Relaxed structures from a DFT study of an adlayer of CN on Si-terminated CoSi2(111)

They can include metastable forms and reference structures, such as a clean host or a free molecule. Learned potentials proposed many of the starting structures, and made any amorphous part.

A slab (C14Co36N14Si72), relaxed in rev-vdW-DF2 with the first 54 atoms held:
136
Lattice="11.3475 0 0 -5.6737 9.8272 0 0 0 27.5" pbc="T T F"
Si 0 2.184 6
Si 3.783 2.184 6
Si 7.565 2.184 6
Si -1.891 5.46 6
Si 1.891 5.46 6
Si 5.674 5.46 6
Si -3.782 8.735 6
Si 0 8.735 6
Si 3.783 8.735 6
Co 1.891 1.092 6.772
Co 5.674 1.092 6.772
Co 9.456 1.092 6.772
Co 0 4.368 6.772
Co 3.783 4.368 6.772
Co 7.565 4.368 6.772
Co -1.891 7.643 6.772
Co 1.891 7.643 6.772
Co 5.674 7.643 6.772
Si 0 0 7.544
Si 3.783 0 7.544
Si 7.565 0 7.544
Si -1.891 3.276 7.544
Si 1.891 3.276 7.544
Si 5.674 3.276 7.544
Si -3.783 6.552 7.544
Si 0 6.552 7.544
Si 3.783 6.552 7.544
Si 1.891 1.092 9.088
Si 5.674 1.092 9.088
Si 9.456 1.092 9.088
Si 0 4.368 9.088
Si 3.783 4.368 9.088
Si 7.565 4.368 9.088
Si -1.891 7.643 9.088
Si 1.891 7.643 9.088
Si 5.674 7.643 9.088
Co 0 0 9.861
Co 3.783 0 9.861
Co 7.565 0 9.861
Co -1.891 3.276 9.861
Co 1.891 3.276 9.861
Co 5.674 3.276 9.861
Co -3.783 6.552 9.861
Co 0 6.552 9.861
Co 3.783 6.552 9.861
Si 0 2.184 10.633
Si 3.783 2.184 10.633
Si 7.565 2.184 10.633
Si -1.891 5.46 10.633
Si 1.891 5.46 10.633
Si 5.674 5.46 10.633
Si -3.782 8.735 10.633
Si 0 8.735 10.633
Si 3.783 8.735 10.633
Si 3.822 0.004 12.187
Si -1.874 3.293 12.181
Si 1.922 3.277 12.191
Si 5.685 3.266 12.173
Si 0.029 6.539 12.195
Si 3.766 6.525 12.166
Si 7.542 6.527 12.169
Si -5.666 9.823 12.165
Si 1.902 9.823 12.177
Co 0.013 2.19 12.927
Co 7.59 2.189 12.925
Co -3.757 8.729 12.911
Co 3.772 8.714 12.92
Co 3.815 2.181 12.979
Co 1.911 5.44 13.016
Co 5.622 5.429 12.969
Co -1.901 5.484 12.959
Co 0.034 8.728 12.998
Si 5.678 7.625 13.618
Si 1.901 1.117 13.7
Si 5.706 1.107 13.746
Si 9.473 1.074 13.678
Si -0.007 4.359 13.726
Si 7.533 4.373 13.697
Si 1.925 7.612 13.811
Si -1.868 7.662 13.751
Si 3.769 4.327 13.858
Si 0.02 2.209 15.237
Si 7.651 2.189 15.181
Si -1.894 5.506 15.224
Si 3.824 8.592 15.21
Si -3.641 8.851 15.152
Si 3.81 2.089 15.295
Si 1.878 5.424 15.328
Si 5.51 5.557 15.269
Si 0.05 8.756 15.264
Co 5.836 7.855 15.902
Co 9.566 0.992 15.996
Co 1.829 1.099 16.031
Co 7.53 4.365 15.977
Co 5.789 1.077 16.085
Co -0.108 4.378 16.065
Co -1.86 7.723 16.213
Co 3.7 4.298 16.337
Co 1.929 7.548 16.259
Si -3.781 6.622 16.388
Si 2.084 9.737 16.623
Si 9.409 3.176 16.706
Si 1.705 3.247 16.828
Si -0.022 6.623 16.751
Si 5.668 3.35 16.91
Si -1.306 9.647 17.298
N 2.888 0.69 17.648
C 10.076 0.635 17.676
Si 3.237 6.128 17.688
C -0.284 4.958 17.772
C 7.271 5.425 17.761
C 5.46 7.728 17.779
C 1.694 0.49 17.884
C 6.953 1.027 17.856
C -2.654 7.814 17.85
N 6.293 2.018 17.972
C 3.933 3.588 18.036
C 2.137 8.134 18.011
N 6.573 4.515 18.09
N 4.662 6.951 18.31
C 9.142 3.161 18.537
N -0.357 5.886 18.543
C 1.257 2.9 18.608
N 10.521 0.266 18.71
N -3.389 8.032 18.773
Si -4.996 9.076 18.942
N -0.664 9.391 18.898
N 4.082 3.059 19.083
N 2.299 8.523 19.118
N 2.476 5.653 19.17
N 0.88 2.523 19.648
N 8.889 3.189 19.675
C -0.438 9.316 20.065
C 2.114 5.455 20.284
C -5.016 8.971 20.76
N -5.035 8.858 21.916

A slab (C14Co36N14Si72), relaxed in rev-vdW-DF2 with the first 54 atoms held:
136
Lattice="11.3475 0 0 -5.6737 9.8272 0 0 0 27.5" pbc="T T F"
Si 0 2.184 6
Si 3.783 2.184 6
Si 7.565 2.184 6
Si -1.891 5.46 6
Si 1.891 5.46 6
Si 5.674 5.46 6
Si -3.782 8.735 6
Si 0 8.735 6
Si 3.783 8.735 6
Co 1.891 1.092 6.772
Co 5.674 1.092 6.772
Co 9.456 1.092 6.772
Co 0 4.368 6.772
Co 3.783 4.368 6.772
Co 7.565 4.368 6.772
Co -1.891 7.643 6.772
Co 1.891 7.643 6.772
Co 5.674 7.643 6.772
Si 0 0 7.544
Si 3.783 0 7.544
Si 7.565 0 7.544
Si -1.891 3.276 7.544
Si 1.891 3.276 7.544
Si 5.674 3.276 7.544
Si -3.783 6.552 7.544
Si 0 6.552 7.544
Si 3.783 6.552 7.544
Si 1.891 1.092 9.088
Si 5.674 1.092 9.088
Si 9.456 1.092 9.088
Si 0 4.368 9.088
Si 3.783 4.368 9.088
Si 7.565 4.368 9.088
Si -1.891 7.643 9.088
Si 1.891 7.643 9.088
Si 5.674 7.643 9.088
Co 0 0 9.861
Co 3.783 0 9.861
Co 7.565 0 9.861
Co -1.891 3.276 9.861
Co 1.891 3.276 9.861
Co 5.674 3.276 9.861
Co -3.783 6.552 9.861
Co 0 6.552 9.861
Co 3.783 6.552 9.861
Si 0 2.184 10.633
Si 3.783 2.184 10.633
Si 7.565 2.184 10.633
Si -1.891 5.46 10.633
Si 1.891 5.46 10.633
Si 5.674 5.46 10.633
Si -3.782 8.735 10.633
Si 0 8.735 10.633
Si 3.783 8.735 10.633
Si 0.015 0.019 12.16
Si -1.878 3.277 12.176
Si 1.907 3.297 12.175
Si 5.651 3.251 12.181
Si -0.001 6.529 12.178
Si 3.768 6.55 12.166
Si 7.54 6.569 12.175
Si -1.89 9.825 12.178
Si 1.881 9.799 12.162
Co 7.562 2.14 12.928
Co 5.644 5.442 12.932
Co -1.919 5.47 12.931
Co 3.791 8.75 12.942
Co 0.05 2.197 12.981
Co 3.755 2.175 12.993
Co 1.905 5.461 13.009
Co 0.008 8.708 12.956
Co -3.787 8.761 12.981
Si 5.672 7.627 13.647
Si 5.649 1.062 13.711
Si 9.501 1.143 13.671
Si 0 4.383 13.718
Si 7.533 4.354 13.655
Si 1.879 7.62 13.749
Si -1.906 7.661 13.731
Si 1.882 1.082 13.814
Si 3.773 4.366 13.783
Si 3.592 8.875 15.087
Si 7.527 2.087 15.165
Si -1.979 5.508 15.172
Si 5.626 5.476 15.229
Si 0.023 8.711 15.23
Si 0.076 2.172 15.297
Si 3.711 2.175 15.27
Si 1.91 5.496 15.344
Si -3.834 8.781 15.295
Co 5.638 7.662 15.898
Co 7.49 4.287 15.973
Co -0.051 4.439 15.991
Co 5.621 1.062 16.097
Co 9.465 1.125 16.074
Co -1.885 7.649 16.104
Co 3.783 4.376 16.2
Co 1.967 7.759 16.18
Co 1.895 1.065 16.372
Si 9.372 3.311 16.481
Si 5.679 3.197 16.608
Si 7.49 6.527 16.636
Si 1.824 3.351 16.823
Si -0.027 6.62 16.773
C 3.965 7.998 16.754
Si -1.899 9.791 16.757
Si 7.537 0.133 16.861
N 4.753 9.192 16.854
Si 3.79 6.29 17.332
C 7.441 3.572 17.725
C 9.907 1.65 17.77
N -1.227 4.211 17.846
Si 0.362 0.122 17.928
C 5.301 0.773 17.909
C 4.308 3.834 17.911
C -2.075 8.024 17.916
C -0.673 5.268 17.955
N 1.078 7.436 17.971
C 2.259 1.151 18.183
C 7.108 6.237 18.409
N -0.625 1.478 18.628
C 1.54 3.842 18.585
C 7.954 0.033 18.658
N 7.6 2.973 18.735
N 4.679 3.491 18.984
N 5.18 0.606 19.073
N -2.23 8.196 19.075
C 3.72 6.375 19.154
C 0.84 7.51 19.159
N 2.415 1.232 19.355
C 6.144 8.917 19.424
N 6.797 5.853 19.466
N 1.278 4.326 19.616
N 2.715 9.693 19.728
N 3.603 6.466 20.31
N 6.054 8.489 20.502

A slab (C15Co36N15Si72), relaxed in rev-vdW-DF2 with the first 54 atoms held:
138
Lattice="11.3475 0 0 -5.6737 9.8272 0 0 0 27.5" pbc="T T F"
Si 0 2.184 6
Si 3.783 2.184 6
Si 7.565 2.184 6
Si -1.891 5.46 6
Si 1.891 5.46 6
Si 5.674 5.46 6
Si -3.782 8.735 6
Si 0 8.735 6
Si 3.783 8.735 6
Co 1.891 1.092 6.772
Co 5.674 1.092 6.772
Co 9.456 1.092 6.772
Co 0 4.368 6.772
Co 3.783 4.368 6.772
Co 7.565 4.368 6.772
Co -1.891 7.643 6.772
Co 1.891 7.643 6.772
Co 5.674 7.643 6.772
Si 0 0 7.544
Si 3.783 0 7.544
Si 7.565 0 7.544
Si -1.891 3.276 7.544
Si 1.891 3.276 7.544
Si 5.674 3.276 7.544
Si -3.783 6.552 7.544
Si 0 6.552 7.544
Si 3.783 6.552 7.544
Si 1.891 1.092 9.088
Si 5.674 1.092 9.088
Si 9.456 1.092 9.088
Si 0 4.368 9.088
Si 3.783 4.368 9.088
Si 7.565 4.368 9.088
Si -1.891 7.643 9.088
Si 1.891 7.643 9.088
Si 5.674 7.643 9.088
Co 0 0 9.861
Co 3.783 0 9.861
Co 7.565 0 9.861
Co -1.891 3.276 9.861
Co 1.891 3.276 9.861
Co 5.674 3.276 9.861
Co -3.783 6.552 9.861
Co 0 6.552 9.861
Co 3.783 6.552 9.861
Si 0 2.184 10.633
Si 3.783 2.184 10.633
Si 7.565 2.184 10.633
Si -1.891 5.46 10.633
Si 1.891 5.46 10.633
Si 5.674 5.46 10.633
Si -3.782 8.735 10.633
Si 0 8.735 10.633
Si 3.783 8.735 10.633
Si 0.022 0.007 12.179
Si -1.88 3.276 12.193
Si 1.931 3.26 12.174
Si 5.709 3.297 12.18
Si -3.766 6.543 12.191
Si -0.002 6.516 12.184
Si 3.753 6.545 12.178
Si -1.851 9.82 12.186
Si 1.881 9.812 12.186
Co 0.027 2.2 12.943
Co 3.849 2.195 12.926
Co 7.573 2.167 12.95
Co 5.657 5.491 12.93
Co -3.748 8.738 12.929
Co 3.784 8.748 12.909
Co 1.863 5.414 12.955
Co -1.889 5.451 13.009
Co 0.011 8.678 12.964
Si 5.691 1.046 13.729
Si 1.932 1.117 13.676
Si 9.485 1.111 13.718
Si 3.781 4.373 13.745
Si 7.531 4.36 13.723
Si 1.925 7.613 13.73
Si 5.688 7.68 13.683
Si -0.023 4.355 13.84
Si -1.893 7.63 13.78
Si 3.873 2.249 15.199
Si 7.55 2.163 15.247
Si 1.803 5.424 15.239
Si 5.63 5.572 15.204
Si 0.022 8.52 15.244
Si -3.768 8.798 15.191
Si 3.801 8.772 15.177
Si 0.095 2.213 15.254
Si -1.944 5.428 15.313
Co 2.009 1.106 15.936
Co 9.527 1.151 16.04
Co 7.429 4.325 16.038
Co 5.673 7.784 16.029
Co 5.73 0.937 16.07
Co 3.805 4.498 16.119
Co 2.052 7.587 16.079
Co -1.935 7.604 16.198
Co -0.081 4.317 16.304
Si 1.955 9.741 16.624
Si 7.445 6.652 16.688
Si 0.108 0.15 16.756
Si 5.616 3.138 16.811
Si -1.829 9.799 16.78
Si 9.278 3.233 16.879
Si 1.91 3.949 17.361
Si -0.543 6.284 17.406
C 2.395 2.198 17.529
C 9.099 0.683 17.718
C 7.29 4.963 17.713
C 4.166 5.098 17.744
N 1.055 7.006 17.665
C 5.165 7.858 17.728
C 5.675 0.253 17.819
N 2.994 1.181 17.841
C -2.443 8.17 17.907
C -0.102 3.548 17.964
C 2.17 7.327 18.062
N 8.393 0.101 18.504
N 5.511 2.915 18.536
N 7.23 5.903 18.467
C 0.386 0.387 18.574
C 8.745 3.157 18.664
N 4.702 7.874 18.819
N 4.314 5.488 18.863
N -0.065 9.529 18.865
N -1.027 6.038 19.05
N -2.843 8.466 18.98
N 0.056 3.165 19.08
C 1.877 4.674 19.114
Si 3.388 6.865 19.515
N 0.598 0.508 19.714
C 5.293 2.769 19.696
N 8.34 3.075 19.756
N 2.025 5.465 19.966
C -1.288 5.945 20.207
C 3.368 7.533 21.201
N 3.345 7.986 22.271

A slab (C15Co36N15Si72), relaxed in rev-vdW-DF2 with the first 54 atoms held:
138
Lattice="11.3475 0 0 -5.6737 9.8272 0 0 0 27.5" pbc="T T F"
Si 0 2.184 6
Si 3.783 2.184 6
Si 7.565 2.184 6
Si -1.891 5.46 6
Si 1.891 5.46 6
Si 5.674 5.46 6
Si -3.782 8.735 6
Si 0 8.735 6
Si 3.783 8.735 6
Co 1.891 1.092 6.772
Co 5.674 1.092 6.772
Co 9.456 1.092 6.772
Co 0 4.368 6.772
Co 3.783 4.368 6.772
Co 7.565 4.368 6.772
Co -1.891 7.643 6.772
Co 1.891 7.643 6.772
Co 5.674 7.643 6.772
Si 0 0 7.544
Si 3.783 0 7.544
Si 7.565 0 7.544
Si -1.891 3.276 7.544
Si 1.891 3.276 7.544
Si 5.674 3.276 7.544
Si -3.783 6.552 7.544
Si 0 6.552 7.544
Si 3.783 6.552 7.544
Si 1.891 1.092 9.088
Si 5.674 1.092 9.088
Si 9.456 1.092 9.088
Si 0 4.368 9.088
Si 3.783 4.368 9.088
Si 7.565 4.368 9.088
Si -1.891 7.643 9.088
Si 1.891 7.643 9.088
Si 5.674 7.643 9.088
Co 0 0 9.861
Co 3.783 0 9.861
Co 7.565 0 9.861
Co -1.891 3.276 9.861
Co 1.891 3.276 9.861
Co 5.674 3.276 9.861
Co -3.783 6.552 9.861
Co 0 6.552 9.861
Co 3.783 6.552 9.861
Si 0 2.184 10.633
Si 3.783 2.184 10.633
Si 7.565 2.184 10.633
Si -1.891 5.46 10.633
Si 1.891 5.46 10.633
Si 5.674 5.46 10.633
Si -3.782 8.735 10.633
Si 0 8.735 10.633
Si 3.783 8.735 10.633
Si 3.823 0.033 12.185
Si 1.929 3.261 12.176
Si 5.72 3.281 12.175
Si 9.462 3.264 12.191
Si -3.765 6.541 12.182
Si -0.031 6.548 12.18
Si 3.756 6.516 12.177
Si -5.646 9.816 12.18
Si 1.892 9.803 12.188
Co 0.029 2.18 12.935
Co 1.824 5.419 12.937
Co 5.678 5.46 12.922
Co -3.732 8.736 12.922
Co 3.799 8.707 12.914
Co 7.575 2.147 12.958
Co 3.854 2.238 12.965
Co -1.906 5.447 13.015
Co -0.005 8.722 12.975
Si 1.949 1.116 13.668
Si 9.493 1.069 13.71
Si 1.904 7.635 13.693
Si 5.716 7.654 13.674
Si 5.682 1.067 13.791
Si -0.056 4.323 13.805
Si 7.541 4.33 13.758
Si 3.759 4.427 13.767
Si -1.886 7.629 13.784
Si 7.593 2.127 15.242
Si 0.096 2.185 15.245
Si 1.629 5.491 15.191
Si 5.712 5.477 15.193
Si 3.823 8.681 15.191
Si -3.74 8.78 15.188
Si 3.923 2.366 15.257
Si -1.94 5.421 15.318
Si 0.01 8.564 15.259
Co 2.039 1.107 15.907
Co 9.557 1.071 16.024
Co 2.015 7.57 16.031
Co 5.725 7.692 16.016
Co 7.507 4.248 16.113
Co 3.639 4.912 16.055
Co 5.733 1.057 16.203
Co -1.916 7.608 16.218
Co -0.119 4.297 16.283
Si 1.947 9.71 16.612
Si 0.145 0.074 16.703
Si 7.511 6.593 16.702
Si -1.829 9.815 16.815
Si 9.339 3.139 16.908
Si 1.894 3.956 17.194
C 2.445 2.232 17.414
Si 5.958 2.962 17.394
Si -0.52 6.278 17.418
C 4.706 4.325 17.527
C 9.139 0.568 17.696
N 1.084 6.963 17.676
C 5.316 7.632 17.721
C 7.402 4.92 17.765
C 5.663 0.223 17.876
N 2.983 1.229 17.877
C -0.038 3.53 17.943
C -2.422 8.179 17.927
C 2.261 7.185 17.954
N 4.194 5.277 18.088
N 0.372 0.286 18.415
N 7.367 5.857 18.527
N 2.763 9.805 18.478
C 8.944 3.039 18.726
N 4.955 7.494 18.849
N -0.038 9.448 18.896
N 0.267 3.145 19.03
C 2.034 4.552 18.983
N -2.816 8.47 19.004
N 5.992 2.715 19.122
N -0.958 6.013 19.074
Si 3.496 6.611 19.305
C 0.561 0.409 19.585
N 8.704 2.995 19.866
N 2.445 5.142 19.918
C 5.616 2.679 20.25
C -1.141 5.921 20.245
C 3.226 7.507 20.883
N 3.03 8.104 21.862

A slab (C15Co36N15Si72), relaxed in rev-vdW-DF2 with the first 54 atoms held:
138
Lattice="11.3475 0 0 -5.6737 9.8272 0 0 0 27.5" pbc="T T F"
Si 0 2.184 6
Si 3.783 2.184 6
Si 7.565 2.184 6
Si -1.891 5.46 6
Si 1.891 5.46 6
Si 5.674 5.46 6
Si -3.782 8.735 6
Si 0 8.735 6
Si 3.783 8.735 6
Co 1.891 1.092 6.772
Co 5.674 1.092 6.772
Co 9.456 1.092 6.772
Co 0 4.368 6.772
Co 3.783 4.368 6.772
Co 7.565 4.368 6.772
Co -1.891 7.643 6.772
Co 1.891 7.643 6.772
Co 5.674 7.643 6.772
Si 0 0 7.544
Si 3.783 0 7.544
Si 7.565 0 7.544
Si -1.891 3.276 7.544
Si 1.891 3.276 7.544
Si 5.674 3.276 7.544
Si -3.783 6.552 7.544
Si 0 6.552 7.544
Si 3.783 6.552 7.544
Si 1.891 1.092 9.088
Si 5.674 1.092 9.088
Si 9.456 1.092 9.088
Si 0 4.368 9.088
Si 3.783 4.368 9.088
Si 7.565 4.368 9.088
Si -1.891 7.643 9.088
Si 1.891 7.643 9.088
Si 5.674 7.643 9.088
Co 0 0 9.861
Co 3.783 0 9.861
Co 7.565 0 9.861
Co -1.891 3.276 9.861
Co 1.891 3.276 9.861
Co 5.674 3.276 9.861
Co -3.783 6.552 9.861
Co 0 6.552 9.861
Co 3.783 6.552 9.861
Si 0 2.184 10.633
Si 3.783 2.184 10.633
Si 7.565 2.184 10.633
Si -1.891 5.46 10.633
Si 1.891 5.46 10.633
Si 5.674 5.46 10.633
Si -3.782 8.735 10.633
Si 0 8.735 10.633
Si 3.783 8.735 10.633
Si 0.05 0.019 12.181
Si 7.552 0.005 12.189
Si -1.893 3.278 12.182
Si 1.925 3.274 12.167
Si 5.707 3.284 12.165
Si -3.753 6.544 12.176
Si -0.009 6.525 12.185
Si 3.761 6.548 12.166
Si -1.875 9.803 12.18
Co 0.04 2.215 12.94
Co 3.846 2.168 12.904
Co 5.686 5.484 12.903
Co 3.818 8.757 12.896
Co 7.552 2.189 12.964
Co -1.899 5.445 13.018
Co -3.755 8.714 12.965
Co -0.01 8.704 12.976
Co 1.861 5.433 13.06
Si 3.806 4.332 13.601
Si 1.921 7.67 13.645
Si 1.945 1.109 13.684
Si 9.484 1.131 13.658
Si 5.685 7.664 13.713
Si 5.672 1.058 13.77
Si -0.066 4.339 13.839
Si 7.524 4.362 13.777
Si -1.896 7.617 13.809
Si 3.861 8.83 15.143
Si 3.845 2.332 15.206
Si 5.627 5.514 15.15
Si -3.752 8.739 15.243
Si 0.092 2.23 15.266
Si 7.517 2.212 15.256
Si -1.949 5.402 15.32
Si -0.012 8.519 15.266
Si 1.459 5.487 15.36
Co 3.534 4.694 15.796
Co 1.981 1.084 15.93
Co 2.125 7.564 15.946
Co 9.497 1.19 15.952
Co 5.675 1.045 16.15
Co 5.603 7.744 16.088
Co 7.416 4.351 16.179
Co -1.958 7.543 16.316
Co -0.232 4.302 16.423
Si 1.892 9.719 16.537
Si 0.043 0.127 16.693
Si 7.456 6.537 16.689
Si -1.859 9.798 16.847
Si 9.211 3.195 16.995
C 4.695 4.351 17.208
Si 5.87 2.945 17.375
Si 1.863 3.979 17.392
Si 3.868 7.096 17.438
C 2.353 2.206 17.453
C 1.46 7.196 17.51
C 9.089 0.641 17.6
N 4.277 5.413 17.702
Si -0.81 6.138 17.827
N 6.341 7.428 17.839
C 5.631 0.314 17.864
N 2.911 1.194 17.871
C 7.358 4.853 17.958
C -0.017 3.511 18.064
C -2.19 8.153 18.05
N 2.659 9.802 18.271
N 0.684 6.915 18.376
C 0.176 0.258 18.532
C 8.871 2.831 18.79
N 0.007 9.655 18.941
N 5.723 2.755 19.086
N 0.187 3.04 19.134
C 2.333 4.632 19.06
N 7.248 5.1 19.108
C 6.483 7.474 19.054
N -2.475 8.508 19.146
C 3.74 7.616 19.197
N -1.422 5.701 19.371
N 0.274 0.281 19.695
N 8.645 2.502 19.886
C 5.346 2.684 20.214
N 2.621 4.856 20.168
N 3.651 7.845 20.336
C -1.531 5.542 20.546

A slab (C15Co36N15Si72), relaxed in rev-vdW-DF2 with the first 54 atoms held:
138
Lattice="11.3475 0 0 -5.6737 9.8272 0 0 0 27.5" pbc="T T F"
Si 0 2.184 6
Si 3.783 2.184 6
Si 7.565 2.184 6
Si -1.891 5.46 6
Si 1.891 5.46 6
Si 5.674 5.46 6
Si -3.782 8.735 6
Si 0 8.735 6
Si 3.783 8.735 6
Co 1.891 1.092 6.772
Co 5.674 1.092 6.772
Co 9.456 1.092 6.772
Co 0 4.368 6.772
Co 3.783 4.368 6.772
Co 7.565 4.368 6.772
Co -1.891 7.643 6.772
Co 1.891 7.643 6.772
Co 5.674 7.643 6.772
Si 0 0 7.544
Si 3.783 0 7.544
Si 7.565 0 7.544
Si -1.891 3.276 7.544
Si 1.891 3.276 7.544
Si 5.674 3.276 7.544
Si -3.783 6.552 7.544
Si 0 6.552 7.544
Si 3.783 6.552 7.544
Si 1.891 1.092 9.088
Si 5.674 1.092 9.088
Si 9.456 1.092 9.088
Si 0 4.368 9.088
Si 3.783 4.368 9.088
Si 7.565 4.368 9.088
Si -1.891 7.643 9.088
Si 1.891 7.643 9.088
Si 5.674 7.643 9.088
Co 0 0 9.861
Co 3.783 0 9.861
Co 7.565 0 9.861
Co -1.891 3.276 9.861
Co 1.891 3.276 9.861
Co 5.674 3.276 9.861
Co -3.783 6.552 9.861
Co 0 6.552 9.861
Co 3.783 6.552 9.861
Si 0 2.184 10.633
Si 3.783 2.184 10.633
Si 7.565 2.184 10.633
Si -1.891 5.46 10.633
Si 1.891 5.46 10.633
Si 5.674 5.46 10.633
Si -3.782 8.735 10.633
Si 0 8.735 10.633
Si 3.783 8.735 10.633
Si 3.81 -0.001 12.187
Si -1.887 3.268 12.187
Si 1.898 3.258 12.175
Si 5.706 3.277 12.176
Si -3.75 6.536 12.177
Si 3.781 6.527 12.172
Si -0.007 6.564 12.18
Si 1.912 9.821 12.19
Si 5.681 9.796 12.186
Co -0.001 2.153 12.932
Co 3.824 2.201 12.923
Co 1.851 5.443 12.923
Co 5.705 5.459 12.916
Co -3.759 8.722 12.932
Co 7.567 2.18 12.972
Co -1.871 5.455 12.987
Co 0.025 8.744 12.971
Co 3.789 8.692 12.967
Si 1.93 1.105 13.672
Si 9.463 1.069 13.721
Si -0.009 4.315 13.744
Si 3.772 4.382 13.67
Si -1.883 7.643 13.735
Si 5.703 7.64 13.724
Si 5.672 1.108 13.772
Si 7.583 4.356 13.762
Si 1.901 7.609 13.75
Si -0.008 2.105 15.234
Si 3.876 2.342 15.228
Si 1.745 5.42 15.195
Si 5.75 5.46 15.171
Si -0.012 8.679 15.218
Si 3.805 8.656 15.247
Si -3.75 8.779 15.201
Si 7.552 2.199 15.266
Si -1.811 5.431 15.28
Co 1.961 1.107 15.92
Co 3.712 4.646 15.927
Co 9.429 1.04 16.025
Co 0.007 4.244 16.133
Co -1.862 7.652 16.138
Co 5.702 7.654 16.102
Co 5.7 1.07 16.193
Co 7.626 4.356 16.157
Co 1.956 7.48 16.175
Si -3.732 6.581 16.643
Si 1.854 9.684 16.59
Si 0.046 0.056 16.712
Si 3.808 0.002 16.839
Si 9.438 3.157 16.891
Si -0.09 6.437 16.977
C 4.942 4.257 17.317
Si 2.036 3.985 17.392
Si 3.934 6.958 17.417
C 2.41 2.188 17.485
Si 6.222 2.954 17.452
N 8.659 0.542 17.797
C 0.141 3.503 17.791
N 4.456 5.296 17.783
N 2.77 1.081 17.868
C 7.918 5.029 17.856
C 6.238 7.441 17.864
C 1.368 7.936 17.861
C -2.076 8.113 17.932
C 5.38 0.821 18
C 0.142 0.265 18.535
N -0.34 6.019 18.644
C 9.265 2.959 18.747
N 0.488 3.009 18.823
N -3.138 5.456 18.922
N 1.019 8.306 18.931
C 8.375 0.5 18.987
C 2.389 4.738 19.04
N 6.488 7.352 19.019
C 3.799 7.57 19.149
N -2.263 8.399 19.064
N 5.234 0.694 19.17
C 6.376 3.089 19.283
N 0.199 0.38 19.694
C -0.509 5.79 19.802
N 9.207 2.808 19.903
N 2.62 5.014 20.149
N 3.776 7.939 20.253
N 6.177 3.392 20.391

A slab (C15Co36N15Si72), relaxed in rev-vdW-DF2 with the first 54 atoms held:
138
Lattice="11.3475 0 0 -5.6737 9.8272 0 0 0 27.5" pbc="T T F"
Si 0 2.184 6
Si 3.783 2.184 6
Si 7.565 2.184 6
Si -1.891 5.46 6
Si 1.891 5.46 6
Si 5.674 5.46 6
Si -3.782 8.735 6
Si 0 8.735 6
Si 3.783 8.735 6
Co 1.891 1.092 6.772
Co 5.674 1.092 6.772
Co 9.456 1.092 6.772
Co 0 4.368 6.772
Co 3.783 4.368 6.772
Co 7.565 4.368 6.772
Co -1.891 7.643 6.772
Co 1.891 7.643 6.772
Co 5.674 7.643 6.772
Si 0 0 7.544
Si 3.783 0 7.544
Si 7.565 0 7.544
Si -1.891 3.276 7.544
Si 1.891 3.276 7.544
Si 5.674 3.276 7.544
Si -3.783 6.552 7.544
Si 0 6.552 7.544
Si 3.783 6.552 7.544
Si 1.891 1.092 9.088
Si 5.674 1.092 9.088
Si 9.456 1.092 9.088
Si 0 4.368 9.088
Si 3.783 4.368 9.088
Si 7.565 4.368 9.088
Si -1.891 7.643 9.088
Si 1.891 7.643 9.088
Si 5.674 7.643 9.088
Co 0 0 9.861
Co 3.783 0 9.861
Co 7.565 0 9.861
Co -1.891 3.276 9.861
Co 1.891 3.276 9.861
Co 5.674 3.276 9.861
Co -3.783 6.552 9.861
Co 0 6.552 9.861
Co 3.783 6.552 9.861
Si 0 2.184 10.633
Si 3.783 2.184 10.633
Si 7.565 2.184 10.633
Si -1.891 5.46 10.633
Si 1.891 5.46 10.633
Si 5.674 5.46 10.633
Si -3.782 8.735 10.633
Si 0 8.735 10.633
Si 3.783 8.735 10.633
Si -1.887 3.268 12.187
Si 1.898 3.259 12.175
Si 5.707 3.275 12.176
Si -3.749 6.537 12.177
Si 3.783 6.529 12.172
Si -0.006 6.564 12.18
Si -1.866 9.824 12.186
Si 1.911 9.822 12.191
Si 5.68 9.796 12.186
Co -0.002 2.154 12.932
Co 3.824 2.197 12.92
Co 1.853 5.445 12.926
Co 5.706 5.458 12.917
Co -3.761 8.72 12.932
Co 7.567 2.18 12.973
Co -1.87 5.456 12.986
Co 0.023 8.743 12.97
Co 3.788 8.694 12.968
Si 1.929 1.104 13.671
Si 9.463 1.071 13.725
Si -0.008 4.317 13.746
Si 3.774 4.377 13.659
Si -1.884 7.643 13.736
Si 5.7 7.639 13.724
Si 5.673 1.107 13.772
Si 7.585 4.356 13.764
Si 1.899 7.613 13.752
Si -0.009 2.107 15.234
Si 3.877 2.34 15.224
Si 1.742 5.433 15.201
Si 5.753 5.456 15.173
Si -0.017 8.684 15.218
Si 3.802 8.66 15.25
Si -3.755 8.779 15.201
Si 7.55 2.201 15.269
Si -1.811 5.433 15.28
Co 1.961 1.107 15.918
Co 3.712 4.638 15.908
Co 9.431 1.045 16.031
Co 0.005 4.246 16.133
Co -1.866 7.654 16.14
Co 5.699 7.654 16.101
Co 5.696 1.077 16.193
Co 7.63 4.355 16.161
Co 1.943 7.497 16.177
Si -3.736 6.58 16.645
Si 1.851 9.698 16.593
Si 0.046 0.055 16.713
Si -1.87 9.823 16.848
Si 9.438 3.157 16.909
Si -0.092 6.441 16.977
C 4.926 4.274 17.305
Si 6.198 2.969 17.442
Si 2.035 3.984 17.378
Si 3.922 6.974 17.416
C 2.411 2.188 17.482
N 8.657 0.549 17.804
C 0.143 3.498 17.786
N 4.434 5.309 17.776
N 2.761 1.079 17.867
C 7.928 5.03 17.858
C 6.222 7.421 17.864
C 1.368 7.937 17.871
C -2.109 8.098 17.934
C 5.365 0.781 17.991
C 0.147 0.254 18.537
N -0.338 6.017 18.643
N 0.501 2.996 18.811
C 9.284 2.963 18.768
N -3.128 5.456 18.923
C 8.379 0.509 18.995
C 2.388 4.734 19.029
N 6.453 7.31 19.021
N 1.036 8.29 18.951
N -2.319 8.373 19.065
N 5.198 0.623 19.153
N 6.4 3.038 19.155
C 3.795 7.577 19.154
N 0.209 0.364 19.696
C -0.504 5.782 19.8
N 9.243 2.819 19.925
N 2.626 4.997 20.141
C 6.24 3.295 20.308
N 3.778 7.929 20.264
